Relaxed structures from a DFT study of an adlayer of CHC on Si-terminated CoSi2(111)

They can include metastable forms and reference structures, such as a clean host or a free molecule. Learned potentials proposed many of the starting structures, and made any amorphous part.

A slab (C6Co36H3Si72), relaxed in rev-vdW-DF2 with the first 54 atoms held:
117
Lattice="11.3475 0 0 -5.6737 9.8272 0 0 0 30" pbc="T T F"
Si 0 2.184 6
Si 3.783 2.184 6
Si 7.565 2.184 6
Si -1.891 5.46 6
Si 1.891 5.46 6
Si 5.674 5.46 6
Si -3.782 8.735 6
Si 0 8.735 6
Si 3.783 8.735 6
Co 1.891 1.092 6.772
Co 5.674 1.092 6.772
Co 9.456 1.092 6.772
Co 0 4.368 6.772
Co 3.783 4.368 6.772
Co 7.565 4.368 6.772
Co -1.891 7.643 6.772
Co 1.891 7.643 6.772
Co 5.674 7.643 6.772
Si 0 0 7.544
Si 3.783 0 7.544
Si 7.565 0 7.544
Si -1.891 3.276 7.544
Si 1.891 3.276 7.544
Si 5.674 3.276 7.544
Si -3.783 6.552 7.544
Si 0 6.552 7.544
Si 3.783 6.552 7.544
Si 1.891 1.092 9.088
Si 5.674 1.092 9.088
Si 9.456 1.092 9.088
Si 0 4.368 9.088
Si 3.783 4.368 9.088
Si 7.565 4.368 9.088
Si -1.891 7.643 9.088
Si 1.891 7.643 9.088
Si 5.674 7.643 9.088
Co 0 0 9.861
Co 3.783 0 9.861
Co 7.565 0 9.861
Co -1.891 3.276 9.861
Co 1.891 3.276 9.861
Co 5.674 3.276 9.861
Co -3.783 6.552 9.861
Co 0 6.552 9.861
Co 3.783 6.552 9.861
Si 0 2.184 10.633
Si 3.783 2.184 10.633
Si 7.565 2.184 10.633
Si -1.891 5.46 10.633
Si 1.891 5.46 10.633
Si 5.674 5.46 10.633
Si -3.782 8.735 10.633
Si 0 8.735 10.633
Si 3.783 8.735 10.633
Si 7.585 0.008 12.181
Si -1.864 3.267 12.184
Si 1.907 3.27 12.187
Si 5.678 3.255 12.18
Si -3.77 6.543 12.189
Si 0.011 6.537 12.186
Si 3.8 6.536 12.188
Si -1.867 9.806 12.177
Si 5.68 9.813 12.189
Co 0.023 2.169 12.944
Co 5.693 5.437 12.943
Co -1.883 5.45 12.936
Co 1.907 5.451 12.94
Co -3.774 8.729 12.934
Co 3.785 8.722 12.941
Co 3.781 2.156 12.96
Co 7.586 2.197 12.961
Co 0.036 8.718 12.953
Si 5.691 1.085 13.686
Si 9.47 1.089 13.71
Si 3.785 4.348 13.713
Si 0.006 4.36 13.721
Si -1.875 7.64 13.701
Si 5.679 7.63 13.705
Si 1.885 1.074 13.752
Si 7.582 4.378 13.756
Si 1.91 7.626 13.751
Si 3.734 2.127 15.241
Si 7.566 2.251 15.246
Si -1.892 5.443 15.239
Si 5.681 5.405 15.238
Si 1.875 5.476 15.232
Si 0.054 8.712 15.242
Si -3.754 8.75 15.226
Si 3.745 8.752 15.236
Si 0.037 2.199 15.25
Co 5.674 1.103 15.957
Co 9.447 1.129 16.01
Co 3.75 4.33 16.017
Co -0.006 4.375 16.032
Co 5.672 7.629 16.006
Co -1.845 7.655 15.998
Co 1.834 1.047 16.145
Co 7.57 4.442 16.143
Co 1.95 7.607 16.137
Si 3.876 6.471 16.612
Si -3.749 6.695 16.63
Si 5.553 9.763 16.625
Si 7.577 0.162 16.79
Si -1.818 3.248 16.803
Si 5.537 3.217 16.798
Si -0.072 6.509 16.802
Si -1.792 9.791 16.759
Si 1.839 3.409 16.85
C 2.205 1.948 17.831
C 6.944 3.654 17.818
C 1.591 8.551 17.813
C 2.679 0.714 18.074
C 8.237 3.895 18.092
C 1.14 7.315 18.086
H 2.36 0.073 18.907
H 8.601 4.497 18.936
H 1.482 6.695 18.926

A slab (C8Co36H4Si72), relaxed in rev-vdW-DF2 with the first 54 atoms held:
120
Lattice="11.3475 0 0 -5.6737 9.8272 0 0 0 30" pbc="T T F"
Si 0 2.184 6
Si 3.783 2.184 6
Si 7.565 2.184 6
Si -1.891 5.46 6
Si 1.891 5.46 6
Si 5.674 5.46 6
Si -3.782 8.735 6
Si 0 8.735 6
Si 3.783 8.735 6
Co 1.891 1.092 6.772
Co 5.674 1.092 6.772
Co 9.456 1.092 6.772
Co 0 4.368 6.772
Co 3.783 4.368 6.772
Co 7.565 4.368 6.772
Co -1.891 7.643 6.772
Co 1.891 7.643 6.772
Co 5.674 7.643 6.772
Si 0 0 7.544
Si 3.783 0 7.544
Si 7.565 0 7.544
Si -1.891 3.276 7.544
Si 1.891 3.276 7.544
Si 5.674 3.276 7.544
Si -3.783 6.552 7.544
Si 0 6.552 7.544
Si 3.783 6.552 7.544
Si 1.891 1.092 9.088
Si 5.674 1.092 9.088
Si 9.456 1.092 9.088
Si 0 4.368 9.088
Si 3.783 4.368 9.088
Si 7.565 4.368 9.088
Si -1.891 7.643 9.088
Si 1.891 7.643 9.088
Si 5.674 7.643 9.088
Co 0 0 9.861
Co 3.783 0 9.861
Co 7.565 0 9.861
Co -1.891 3.276 9.861
Co 1.891 3.276 9.861
Co 5.674 3.276 9.861
Co -3.783 6.552 9.861
Co 0 6.552 9.861
Co 3.783 6.552 9.861
Si 0 2.184 10.633
Si 3.783 2.184 10.633
Si 7.565 2.184 10.633
Si -1.891 5.46 10.633
Si 1.891 5.46 10.633
Si 5.674 5.46 10.633
Si -3.782 8.735 10.633
Si 0 8.735 10.633
Si 3.783 8.735 10.633
Si 7.584 0.02 12.188
Si -1.868 3.28 12.189
Si 1.897 3.262 12.182
Si 5.684 3.252 12.183
Si 0.008 6.541 12.176
Si 7.574 6.529 12.184
Si 3.805 6.553 12.188
Si -5.653 9.814 12.184
Si -1.88 9.811 12.177
Co 3.777 2.16 12.949
Co 5.689 5.425 12.95
Co 1.909 5.451 12.92
Co -3.765 8.712 12.942
Co 0.021 8.731 12.927
Co 3.795 8.752 12.943
Co 0.019 2.165 12.95
Co 7.593 2.204 12.976
Co -1.882 5.466 12.968
Si 1.884 1.06 13.748
Si 5.689 1.094 13.697
Si 3.78 4.347 13.711
Si 0.01 4.354 13.705
Si 1.9 7.638 13.694
Si 5.678 7.624 13.689
Si -1.873 7.651 13.744
Si 9.474 1.102 13.76
Si 7.579 4.376 13.779
Si 3.735 2.144 15.221
Si 5.625 5.392 15.25
Si 1.916 5.472 15.198
Si -3.764 8.694 15.228
Si 0.013 8.706 15.202
Si 3.769 8.736 15.231
Si 0.041 2.184 15.251
Si 7.584 2.185 15.275
Si -1.859 5.481 15.257
Co 5.685 1.105 15.983
Co 3.743 4.319 16.027
Co 0.015 4.371 16.007
Co 1.889 7.643 16.003
Co 5.639 7.6 15.973
Co 1.817 1.009 16.121
Co 9.464 1.148 16.112
Co 7.567 4.46 16.136
Co -1.854 7.72 16.116
Si 3.855 0.091 16.694
Si -1.836 3.338 16.702
Si 3.761 6.533 16.653
Si 7.452 6.639 16.746
Si 5.607 9.694 16.69
Si 5.534 3.22 16.826
Si 1.84 3.387 16.843
Si 0.077 6.503 16.773
Si 1.742 9.773 16.817
C 8.82 0.403 17.84
C 2.114 1.916 17.845
C 6.968 3.637 17.816
C -2.502 7.001 17.824
C 10.131 0.575 18.064
C 2.64 0.695 18.059
C 8.265 3.866 18.075
C -1.197 7.186 18.081
H 2.343 0 18.858
H 10.571 1.174 18.873
H 8.636 4.467 18.915
H -0.792 7.773 18.918

A slab (C8Co36H4Si72), relaxed in rev-vdW-DF2 with the first 54 atoms held:
120
Lattice="11.3475 0 0 -5.6737 9.8272 0 0 0 30" pbc="T T F"
Si 0 2.184 6
Si 3.783 2.184 6
Si 7.565 2.184 6
Si -1.891 5.46 6
Si 1.891 5.46 6
Si 5.674 5.46 6
Si -3.782 8.735 6
Si 0 8.735 6
Si 3.783 8.735 6
Co 1.891 1.092 6.772
Co 5.674 1.092 6.772
Co 9.456 1.092 6.772
Co 0 4.368 6.772
Co 3.783 4.368 6.772
Co 7.565 4.368 6.772
Co -1.891 7.643 6.772
Co 1.891 7.643 6.772
Co 5.674 7.643 6.772
Si 0 0 7.544
Si 3.783 0 7.544
Si 7.565 0 7.544
Si -1.891 3.276 7.544
Si 1.891 3.276 7.544
Si 5.674 3.276 7.544
Si -3.783 6.552 7.544
Si 0 6.552 7.544
Si 3.783 6.552 7.544
Si 1.891 1.092 9.088
Si 5.674 1.092 9.088
Si 9.456 1.092 9.088
Si 0 4.368 9.088
Si 3.783 4.368 9.088
Si 7.565 4.368 9.088
Si -1.891 7.643 9.088
Si 1.891 7.643 9.088
Si 5.674 7.643 9.088
Co 0 0 9.861
Co 3.783 0 9.861
Co 7.565 0 9.861
Co -1.891 3.276 9.861
Co 1.891 3.276 9.861
Co 5.674 3.276 9.861
Co -3.783 6.552 9.861
Co 0 6.552 9.861
Co 3.783 6.552 9.861
Si 0 2.184 10.633
Si 3.783 2.184 10.633
Si 7.565 2.184 10.633
Si -1.891 5.46 10.633
Si 1.891 5.46 10.633
Si 5.674 5.46 10.633
Si -3.782 8.735 10.633
Si 0 8.735 10.633
Si 3.783 8.735 10.633
Si 7.576 0.014 12.181
Si -1.865 3.289 12.18
Si 1.897 3.266 12.183
Si 5.676 3.258 12.18
Si -3.77 6.545 12.184
Si 3.797 6.533 12.179
Si 0.011 6.553 12.185
Si -1.877 9.807 12.182
Si 5.678 9.799 12.191
Co 0.02 2.16 12.939
Co 3.773 2.161 12.948
Co 5.694 5.435 12.947
Co 1.901 5.45 12.93
Co 3.769 8.712 12.94
Co 7.592 2.209 12.956
Co -1.88 5.478 12.968
Co -3.767 8.718 12.952
Co 0.023 8.736 12.95
Si 5.689 1.103 13.695
Si 9.465 1.081 13.691
Si 0.008 4.356 13.706
Si 3.782 4.358 13.704
Si 1.883 7.621 13.746
Si 5.676 7.626 13.699
Si 1.89 1.068 13.755
Si 7.58 4.391 13.759
Si -1.866 7.661 13.765
Si 0.035 2.174 15.236
Si 3.743 2.169 15.223
Si 7.577 2.262 15.233
Si 5.657 5.389 15.236
Si 1.916 5.464 15.212
Si -3.784 8.721 15.247
Si 3.742 8.701 15.222
Si 0.065 8.762 15.244
Si -1.867 5.463 15.252
Co 5.699 1.143 15.983
Co 9.43 1.092 15.974
Co -0.001 4.329 16.008
Co 3.755 4.354 16.013
Co 5.64 7.621 15.995
Co 1.829 1.04 16.14
Co 7.591 4.462 16.145
Co 1.838 7.586 16.121
Co -1.848 7.756 16.119
Si 5.542 9.76 16.604
Si 3.87 0.115 16.708
Si -0.041 6.438 16.702
Si 7.536 0.143 16.795
Si -1.823 3.205 16.764
Si 5.528 3.253 16.826
Si 1.854 3.409 16.846
Si 3.85 6.502 16.781
Si 7.46 6.656 16.75
C 2.163 1.95 17.847
C 6.958 3.669 17.821
C -2.499 7.028 17.828
C 2.156 8.526 17.82
C 2.673 0.727 18.078
C 8.267 3.848 18.074
C -1.186 7.165 18.078
C 2.63 7.291 18.068
H 2.371 0.051 18.891
H 8.661 4.436 18.913
H 2.299 6.648 18.896
H -0.742 7.739 18.904

A slab (C8Co36H4Si72), relaxed in rev-vdW-DF2 with the first 54 atoms held:
120
Lattice="11.3475 0 0 -5.6737 9.8272 0 0 0 30" pbc="T T F"
Si 0 2.184 6
Si 3.783 2.184 6
Si 7.565 2.184 6
Si -1.891 5.46 6
Si 1.891 5.46 6
Si 5.674 5.46 6
Si -3.782 8.735 6
Si 0 8.735 6
Si 3.783 8.735 6
Co 1.891 1.092 6.772
Co 5.674 1.092 6.772
Co 9.456 1.092 6.772
Co 0 4.368 6.772
Co 3.783 4.368 6.772
Co 7.565 4.368 6.772
Co -1.891 7.643 6.772
Co 1.891 7.643 6.772
Co 5.674 7.643 6.772
Si 0 0 7.544
Si 3.783 0 7.544
Si 7.565 0 7.544
Si -1.891 3.276 7.544
Si 1.891 3.276 7.544
Si 5.674 3.276 7.544
Si -3.783 6.552 7.544
Si 0 6.552 7.544
Si 3.783 6.552 7.544
Si 1.891 1.092 9.088
Si 5.674 1.092 9.088
Si 9.456 1.092 9.088
Si 0 4.368 9.088
Si 3.783 4.368 9.088
Si 7.565 4.368 9.088
Si -1.891 7.643 9.088
Si 1.891 7.643 9.088
Si 5.674 7.643 9.088
Co 0 0 9.861
Co 3.783 0 9.861
Co 7.565 0 9.861
Co -1.891 3.276 9.861
Co 1.891 3.276 9.861
Co 5.674 3.276 9.861
Co -3.783 6.552 9.861
Co 0 6.552 9.861
Co 3.783 6.552 9.861
Si 0 2.184 10.633
Si 3.783 2.184 10.633
Si 7.565 2.184 10.633
Si -1.891 5.46 10.633
Si 1.891 5.46 10.633
Si 5.674 5.46 10.633
Si -3.782 8.735 10.633
Si 0 8.735 10.633
Si 3.783 8.735 10.633
Si 7.564 0.005 12.185
Si -1.883 3.281 12.184
Si 1.898 3.268 12.178
Si 5.684 3.262 12.182
Si 0.019 6.531 12.182
Si 7.567 6.527 12.186
Si 3.8 6.562 12.182
Si -5.664 9.816 12.18
Si -1.886 9.821 12.188
Co 0.005 2.171 12.935
Co 3.785 2.186 12.941
Co 5.676 5.436 12.945
Co -3.774 8.718 12.926
Co 0.002 8.719 12.932
Co 7.577 2.192 12.965
Co 1.927 5.446 12.954
Co -1.887 5.464 12.975
Co 3.783 8.753 12.954
Si 1.893 1.078 13.709
Si 5.676 1.083 13.701
Si 0.015 4.36 13.69
Si -1.892 7.646 13.745
Si 1.894 7.637 13.702
Si 5.669 7.629 13.698
Si 9.459 1.1 13.75
Si 3.806 4.349 13.766
Si 7.566 4.37 13.76
Si -0.008 2.13 15.209
Si 3.736 2.181 15.233
Si 7.562 2.16 15.25
Si 1.957 5.43 15.236
Si 5.639 5.455 15.242
Si -3.785 8.72 15.214
Si -0.016 8.675 15.22
Si 3.772 8.771 15.244
Si -1.892 5.466 15.264
Co 5.678 1.042 15.993
Co 1.859 1.057 16.032
Co 0.054 4.355 15.969
Co 1.883 7.623 15.995
Co 5.629 7.64 15.992
Co 9.45 1.153 16.124
Co 7.553 4.445 16.116
Co -1.897 7.7 16.117
Co 3.853 4.306 16.163
Si 3.774 0.106 16.632
Si 5.726 3.14 16.703
Si -1.755 3.359 16.723
Si 7.478 6.641 16.726
Si 1.784 3.153 16.825
Si 0.12 6.476 16.802
Si 3.758 6.624 16.755
Si -5.623 9.75 16.795
Si 1.742 9.733 16.828
C 8.812 0.402 17.833
C 8.201 3.666 17.811
C 2.856 4.171 17.844
C -1.303 6.906 17.809
C 10.115 0.629 18.07
C 6.898 3.817 18.076
C 3.675 5.211 18.078
C -2.587 7.189 18.079
H 10.503 1.257 18.883
H 6.493 4.35 18.946
H 4.351 5.293 18.939
H -2.931 7.81 18.918

A slab (C8Co36H4Si72), relaxed in rev-vdW-DF2 with the first 54 atoms held:
120
Lattice="11.3475 0 0 -5.6737 9.8272 0 0 0 30" pbc="T T F"
Si 0 2.184 6
Si 3.783 2.184 6
Si 7.565 2.184 6
Si -1.891 5.46 6
Si 1.891 5.46 6
Si 5.674 5.46 6
Si -3.782 8.735 6
Si 0 8.735 6
Si 3.783 8.735 6
Co 1.891 1.092 6.772
Co 5.674 1.092 6.772
Co 9.456 1.092 6.772
Co 0 4.368 6.772
Co 3.783 4.368 6.772
Co 7.565 4.368 6.772
Co -1.891 7.643 6.772
Co 1.891 7.643 6.772
Co 5.674 7.643 6.772
Si 0 0 7.544
Si 3.783 0 7.544
Si 7.565 0 7.544
Si -1.891 3.276 7.544
Si 1.891 3.276 7.544
Si 5.674 3.276 7.544
Si -3.783 6.552 7.544
Si 0 6.552 7.544
Si 3.783 6.552 7.544
Si 1.891 1.092 9.088
Si 5.674 1.092 9.088
Si 9.456 1.092 9.088
Si 0 4.368 9.088
Si 3.783 4.368 9.088
Si 7.565 4.368 9.088
Si -1.891 7.643 9.088
Si 1.891 7.643 9.088
Si 5.674 7.643 9.088
Co 0 0 9.861
Co 3.783 0 9.861
Co 7.565 0 9.861
Co -1.891 3.276 9.861
Co 1.891 3.276 9.861
Co 5.674 3.276 9.861
Co -3.783 6.552 9.861
Co 0 6.552 9.861
Co 3.783 6.552 9.861
Si 0 2.184 10.633
Si 3.783 2.184 10.633
Si 7.565 2.184 10.633
Si -1.891 5.46 10.633
Si 1.891 5.46 10.633
Si 5.674 5.46 10.633
Si -3.782 8.735 10.633
Si 0 8.735 10.633
Si 3.783 8.735 10.633
Si 0 -0.001 12.186
Si -1.883 3.259 12.181
Si 1.905 3.287 12.184
Si 5.683 3.265 12.184
Si -3.768 6.543 12.175
Si 3.788 6.539 12.185
Si 0.015 6.56 12.185
Si -1.893 9.81 12.181
Si 1.91 9.804 12.184
Co 3.792 2.167 12.939
Co 7.571 2.166 12.926
Co -1.873 5.444 12.926
Co 5.684 5.457 12.927
Co 0.018 2.193 12.954
Co 1.896 5.477 12.975
Co -3.794 8.716 12.959
Co 0.012 8.746 12.962
Co 3.792 8.708 12.966
Si 1.894 1.079 13.709
Si 5.685 1.095 13.747
Si 9.47 1.078 13.698
Si 0.005 4.373 13.744
Si 3.79 4.357 13.697
Si 7.581 4.358 13.701
Si -1.888 7.634 13.691
Si 5.665 7.622 13.76
Si 1.896 7.656 13.778
Si 3.793 2.117 15.226
Si 0.014 2.232 15.239
Si 7.572 2.171 15.212
Si -1.891 5.422 15.213
Si 5.715 5.434 15.205
Si -3.846 8.683 15.242
Si -0.01 8.755 15.249
Si 1.857 5.443 15.261
Si 3.831 8.719 15.277
Co 1.885 1.066 16.003
Co 9.498 1.095 15.987
Co 3.772 4.32 15.987
Co 7.599 4.345 16.021
Co -1.928 7.637 15.972
Co 5.682 1.155 16.119
Co -0.004 4.421 16.117
Co 5.62 7.548 16.142
Co 1.873 7.737 16.15
Si 5.691 3.395 16.623
Si 7.661 0.099 16.732
Si 3.763 6.418 16.718
Si -0.081 6.63 16.696
Si -0.015 0.114 16.817
Si 2.019 3.192 16.819
Si 9.404 3.208 16.787
Si -3.7 6.493 16.771
Si -2.012 9.756 16.806
C 5.083 0.375 17.809
C 0.627 3.682 17.839
C 5.958 8.5 17.846
C 2.458 6.925 17.857
C 6.376 0.652 18.067
C -0.672 3.91 18.079
C 1.165 7.171 18.091
C 6.439 7.269 18.084
H 6.722 1.287 18.896
H -1.063 4.532 18.896
H 6.131 6.625 18.919
H 0.77 7.778 18.914

A slab (C10Co36H5Si72), relaxed in rev-vdW-DF2 with the first 54 atoms held:
123
Lattice="11.3475 0 0 -5.6737 9.8272 0 0 0 30" pbc="T T F"
Si 0 2.184 6
Si 3.783 2.184 6
Si 7.565 2.184 6
Si -1.891 5.46 6
Si 1.891 5.46 6
Si 5.674 5.46 6
Si -3.782 8.735 6
Si 0 8.735 6
Si 3.783 8.735 6
Co 1.891 1.092 6.772
Co 5.674 1.092 6.772
Co 9.456 1.092 6.772
Co 0 4.368 6.772
Co 3.783 4.368 6.772
Co 7.565 4.368 6.772
Co -1.891 7.643 6.772
Co 1.891 7.643 6.772
Co 5.674 7.643 6.772
Si 0 0 7.544
Si 3.783 0 7.544
Si 7.565 0 7.544
Si -1.891 3.276 7.544
Si 1.891 3.276 7.544
Si 5.674 3.276 7.544
Si -3.783 6.552 7.544
Si 0 6.552 7.544
Si 3.783 6.552 7.544
Si 1.891 1.092 9.088
Si 5.674 1.092 9.088
Si 9.456 1.092 9.088
Si 0 4.368 9.088
Si 3.783 4.368 9.088
Si 7.565 4.368 9.088
Si -1.891 7.643 9.088
Si 1.891 7.643 9.088
Si 5.674 7.643 9.088
Co 0 0 9.861
Co 3.783 0 9.861
Co 7.565 0 9.861
Co -1.891 3.276 9.861
Co 1.891 3.276 9.861
Co 5.674 3.276 9.861
Co -3.783 6.552 9.861
Co 0 6.552 9.861
Co 3.783 6.552 9.861
Si 0 2.184 10.633
Si 3.783 2.184 10.633
Si 7.565 2.184 10.633
Si -1.891 5.46 10.633
Si 1.891 5.46 10.633
Si 5.674 5.46 10.633
Si -3.782 8.735 10.633
Si 0 8.735 10.633
Si 3.783 8.735 10.633
Si 0.006 0.011 12.182
Si 7.59 0.006 12.182
Si -1.884 3.27 12.188
Si 1.905 3.268 12.184
Si 5.679 3.267 12.187
Si -3.761 6.546 12.179
Si 3.811 6.534 12.182
Si 0.009 6.568 12.177
Si -1.888 9.825 12.182
Co 1.898 5.458 12.923
Co -3.783 8.741 12.932
Co 3.811 8.72 12.932
Co 0.015 8.767 12.948
Co 0.018 2.19 12.959
Co 3.784 2.165 12.972
Co 7.568 2.193 12.958
Co -1.868 5.448 12.954
Co 5.711 5.449 12.969
Si 9.461 1.085 13.7
Si 0.017 4.364 13.743
Si 3.79 4.365 13.68
Si -1.888 7.65 13.674
Si 1.899 7.646 13.682
Si 5.683 7.637 13.738
Si 1.883 1.08 13.758
Si 5.677 1.114 13.771
Si 7.59 4.362 13.771
Si -1.861 5.468 15.237
Si 1.849 5.502 15.193
Si -3.825 8.729 15.209
Si 3.805 8.713 15.218
Si 0.021 8.796 15.228
Si 3.722 2.15 15.26
Si -0.001 2.21 15.253
Si 7.523 2.167 15.256
Si 5.662 5.486 15.255
Co -1.894 7.66 15.949
Co 9.432 1.06 15.983
Co 3.748 4.379 15.955
Co 1.874 7.661 15.974
Co 7.649 4.332 16.131
Co 0.063 4.363 16.107
Co 5.709 7.611 16.112
Co 1.856 1.015 16.168
Co 5.651 1.176 16.169
Si 5.559 3.352 16.725
Si -3.697 6.571 16.683
Si -0.02 6.649 16.713
Si -1.956 9.727 16.739
Si 11.231 0.024 16.755
Si 9.47 3.109 16.763
Si 1.968 3.304 16.759
Si 3.635 6.456 16.794
Si 1.941 9.776 16.759
C -0.915 4.212 17.802
C 6.657 4.228 17.842
C 4.74 7.414 17.832
C 5.023 0.399 17.881
C 1.816 1.603 17.867
C 6.335 0.585 18.091
C 7.512 5.239 18.073
C -0.113 5.258 18.055
C 5.558 8.455 18.069
C 1.889 2.615 18.65
H 6.758 1.169 18.919
H 0.577 5.329 18.908
H 8.242 5.267 18.892
H 6.296 8.494 18.883
H 1.911 3.062 19.634

A slab (C10Co36H5Si72), relaxed in rev-vdW-DF2 with the first 54 atoms held:
123
Lattice="11.3475 0 0 -5.6737 9.8272 0 0 0 30" pbc="T T F"
Si 0 2.184 6
Si 3.783 2.184 6
Si 7.565 2.184 6
Si -1.891 5.46 6
Si 1.891 5.46 6
Si 5.674 5.46 6
Si -3.782 8.735 6
Si 0 8.735 6
Si 3.783 8.735 6
Co 1.891 1.092 6.772
Co 5.674 1.092 6.772
Co 9.456 1.092 6.772
Co 0 4.368 6.772
Co 3.783 4.368 6.772
Co 7.565 4.368 6.772
Co -1.891 7.643 6.772
Co 1.891 7.643 6.772
Co 5.674 7.643 6.772
Si 0 0 7.544
Si 3.783 0 7.544
Si 7.565 0 7.544
Si -1.891 3.276 7.544
Si 1.891 3.276 7.544
Si 5.674 3.276 7.544
Si -3.783 6.552 7.544
Si 0 6.552 7.544
Si 3.783 6.552 7.544
Si 1.891 1.092 9.088
Si 5.674 1.092 9.088
Si 9.456 1.092 9.088
Si 0 4.368 9.088
Si 3.783 4.368 9.088
Si 7.565 4.368 9.088
Si -1.891 7.643 9.088
Si 1.891 7.643 9.088
Si 5.674 7.643 9.088
Co 0 0 9.861
Co 3.783 0 9.861
Co 7.565 0 9.861
Co -1.891 3.276 9.861
Co 1.891 3.276 9.861
Co 5.674 3.276 9.861
Co -3.783 6.552 9.861
Co 0 6.552 9.861
Co 3.783 6.552 9.861
Si 0 2.184 10.633
Si 3.783 2.184 10.633
Si 7.565 2.184 10.633
Si -1.891 5.46 10.633
Si 1.891 5.46 10.633
Si 5.674 5.46 10.633
Si -3.782 8.735 10.633
Si 0 8.735 10.633
Si 3.783 8.735 10.633
Si 7.578 0.023 12.185
Si -1.87 3.285 12.181
Si 1.88 3.26 12.185
Si 5.67 3.263 12.178
Si -3.774 6.542 12.18
Si 0.011 6.551 12.182
Si 3.792 6.552 12.182
Si -1.88 9.813 12.179
Si 5.672 9.803 12.189
Co 3.768 2.169 12.94
Co 1.899 5.448 12.927
Co 5.687 5.437 12.943
Co -3.769 8.718 12.94
Co 0.024 8.735 12.94
Co 0 2.152 12.96
Co 7.587 2.22 12.954
Co -1.881 5.475 12.96
Co 3.767 8.738 12.973
Si 1.886 1.065 13.742
Si 5.684 1.106 13.682
Si 0.004 4.348 13.711
Si 3.781 4.36 13.709
Si 1.885 7.623 13.744
Si 5.674 7.631 13.693
Si -1.87 7.658 13.748
Si 9.447 1.094 13.756
Si 7.575 4.397 13.761
Si 3.735 2.17 15.212
Si 7.565 2.273 15.229
Si 5.647 5.407 15.234
Si -1.873 5.465 15.237
Si 1.916 5.452 15.207
Si -3.775 8.699 15.222
Si 0.049 8.749 15.225
Si 0.027 2.146 15.26
Si 3.75 8.724 15.258
Co 5.689 1.147 15.964
Co 0.006 4.318 16.011
Co 3.757 4.349 16.022
Co 5.62 7.635 15.976
Co 1.837 1.018 16.101
Co 9.364 1.125 16.124
Co 7.579 4.477 16.141
Co 1.829 7.574 16.114
Co -1.854 7.741 16.107
Si 3.869 0.107 16.664
Si -0.053 6.428 16.694
Si 7.452 0.084 16.775
Si 5.53 3.249 16.825
Si -1.832 3.301 16.753
Si 1.864 3.397 16.845
Si 3.845 6.497 16.786
Si 7.431 6.671 16.756
Si 5.624 9.732 16.75
C 9.917 0.918 17.828
C 2.155 1.928 17.839
C 6.962 3.672 17.819
C -2.513 7.03 17.824
C 2.12 8.48 17.81
C 2.681 0.709 18.042
C 8.264 3.884 18.084
C -1.197 7.17 18.062
C 2.605 7.257 18.079
C 10.758 0.404 18.641
H 2.395 0.007 18.838
H 8.631 4.493 18.921
H 2.278 6.611 18.906
H -0.75 7.753 18.881
H 11.163 0.208 19.623

A slab (C10Co36H5Si72), relaxed in rev-vdW-DF2 with the first 54 atoms held:
123
Lattice="11.3475 0 0 -5.6737 9.8272 0 0 0 30" pbc="T T F"
Si 0 2.184 6
Si 3.783 2.184 6
Si 7.565 2.184 6
Si -1.891 5.46 6
Si 1.891 5.46 6
Si 5.674 5.46 6
Si -3.782 8.735 6
Si 0 8.735 6
Si 3.783 8.735 6
Co 1.891 1.092 6.772
Co 5.674 1.092 6.772
Co 9.456 1.092 6.772
Co 0 4.368 6.772
Co 3.783 4.368 6.772
Co 7.565 4.368 6.772
Co -1.891 7.643 6.772
Co 1.891 7.643 6.772
Co 5.674 7.643 6.772
Si 0 0 7.544
Si 3.783 0 7.544
Si 7.565 0 7.544
Si -1.891 3.276 7.544
Si 1.891 3.276 7.544
Si 5.674 3.276 7.544
Si -3.783 6.552 7.544
Si 0 6.552 7.544
Si 3.783 6.552 7.544
Si 1.891 1.092 9.088
Si 5.674 1.092 9.088
Si 9.456 1.092 9.088
Si 0 4.368 9.088
Si 3.783 4.368 9.088
Si 7.565 4.368 9.088
Si -1.891 7.643 9.088
Si 1.891 7.643 9.088
Si 5.674 7.643 9.088
Co 0 0 9.861
Co 3.783 0 9.861
Co 7.565 0 9.861
Co -1.891 3.276 9.861
Co 1.891 3.276 9.861
Co 5.674 3.276 9.861
Co -3.783 6.552 9.861
Co 0 6.552 9.861
Co 3.783 6.552 9.861
Si 0 2.184 10.633
Si 3.783 2.184 10.633
Si 7.565 2.184 10.633
Si -1.891 5.46 10.633
Si 1.891 5.46 10.633
Si 5.674 5.46 10.633
Si -3.782 8.735 10.633
Si 0 8.735 10.633
Si 3.783 8.735 10.633
Si 7.576 0.024 12.183
Si -1.871 3.287 12.185
Si 1.895 3.27 12.18
Si 5.674 3.26 12.184
Si 0.014 6.536 12.179
Si 7.561 6.525 12.185
Si 3.799 6.555 12.181
Si -5.655 9.82 12.179
Si -1.886 9.825 12.176
Co 0.019 2.173 12.945
Co 1.924 5.447 12.95
Co -3.764 8.716 12.932
Co 0.01 8.734 12.916
Co 3.789 8.756 12.937
Co 3.769 2.176 12.961
Co 7.587 2.212 12.969
Co 5.669 5.422 12.975
Co -1.887 5.469 12.968
Si 1.881 1.062 13.748
Si 5.685 1.096 13.688
Si 9.471 1.111 13.747
Si 0.012 4.361 13.707
Si 1.894 7.645 13.678
Si 5.673 7.632 13.671
Si -1.879 7.654 13.74
Si 3.779 4.345 13.773
Si 7.57 4.383 13.784
Si 3.741 2.141 15.229
Si 0.033 2.183 15.241
Si 1.938 5.491 15.233
Si -3.779 8.694 15.217
Si 0.009 8.7 15.191
Si 3.757 8.788 15.213
Si 7.587 2.188 15.26
Si 5.599 5.42 15.273
Si -1.864 5.488 15.253
Co 5.623 7.619 15.942
Co 5.688 1.091 15.97
Co 0.016 4.384 16.003
Co 1.889 7.66 15.966
Co 1.817 1.005 16.12
Co 9.46 1.172 16.109
Co 7.557 4.47 16.143
Co -1.866 7.725 16.108
Co 3.757 4.283 16.201
Si 3.852 0.083 16.678
Si -1.837 3.358 16.704
Si 7.431 6.658 16.744
Si 5.6 9.703 16.685
Si 5.626 3.176 16.758
Si 1.774 3.344 16.82
Si 0.076 6.519 16.758
Si 3.753 6.666 16.787
Si 1.75 9.769 16.806
C 8.814 0.425 17.837
C 2.126 1.91 17.845
C 6.968 3.666 17.846
C -2.511 7.001 17.811
C 3.718 4.931 17.88
C 10.128 0.598 18.056
C 2.657 0.7 18.07
C 8.269 3.892 18.084
C -1.202 7.184 18.068
C 3.7 5.939 18.667
H 2.401 0.017 18.892
H 10.568 1.203 18.862
H 8.651 4.501 18.915
H -0.805 7.776 18.906
H 3.668 6.417 19.636
